Relaxed crystal structures

V3N (R-3c), relaxed in r2SCAN:
{"group": "R-3c", "cell": {"a": 4.766, "c": 13.739}, "sites": [["V", "18e", 0.3271, 0, 0.25], ["N", "6b", 0, 0, 0]]}

Ni3B (R-3c), relaxed in r2SCAN:
{"group": "R-3c", "cell": {"a": 4.542, "c": 13.166}, "sites": [["Ni", "18e", 0.3129, 0, 0.25], ["B", "6b", 0, 0, 0]]}

Ni3B (R-3c), relaxed in PBEsol:
{"group": "R-3c", "cell": {"a": 4.536, "c": 13.094}, "sites": [["Ni", "18e", 0.3121, 0, 0.25], ["B", "6b", 0, 0, 0]]}

Ca3N (R-3c), relaxed in r2SCAN:
{"group": "R-3c", "cell": {"a": 6.4, "c": 17.819}, "sites": [["Ca", "18e", 0.3837, 0, 0.25], ["N", "6b", 0, 0, 0]]}

Ca3N (R-3c), relaxed in r2SCAN:
{"group": "R-3c", "cell": {"a": 11.416, "c": 6.277}, "sites": [["Ca", "18e", 0.1585, 0, 0.25], ["N", "6b", 0, 0, 0]]}

Mg3N (R-3c), relaxed in PBEsol:
{"group": "R-3c", "cell": {"a": 9.438, "c": 5.624}, "sites": [["Mg", "18e", 0.1677, 0, 0.25], ["N", "6b", 0, 0, 0]]}

K3O (R-3c), relaxed in r2SCAN:
{"group": "R-3c", "cell": {"a": 13.795, "c": 7.027}, "sites": [["K", "18e", 0.1376, 0, 0.25], ["O", "6b", 0, 0, 0]]}

Sr3N (R-3c), relaxed in r2SCAN:
{"group": "R-3c", "cell": {"a": 12.466, "c": 6.713}, "sites": [["Sr", "18e", 0.1568, 0, 0.25], ["N", "6b", 0, 0, 0]]}

Li3O (R-3c), relaxed in r2SCAN:
{"group": "R-3c", "cell": {"a": 9.568, "c": 5.36}, "sites": [["Li", "18e", 0.1371, 0, 0.25], ["O", "6b", 0, 0, 0]]}

Ta3C (R-3c), relaxed in r2SCAN:
{"group": "R-3c", "cell": {"a": 5.256, "c": 15.159}, "sites": [["Ta", "18e", 0.3289, 0, 0.25], ["C", "6b", 0, 0, 0]]}
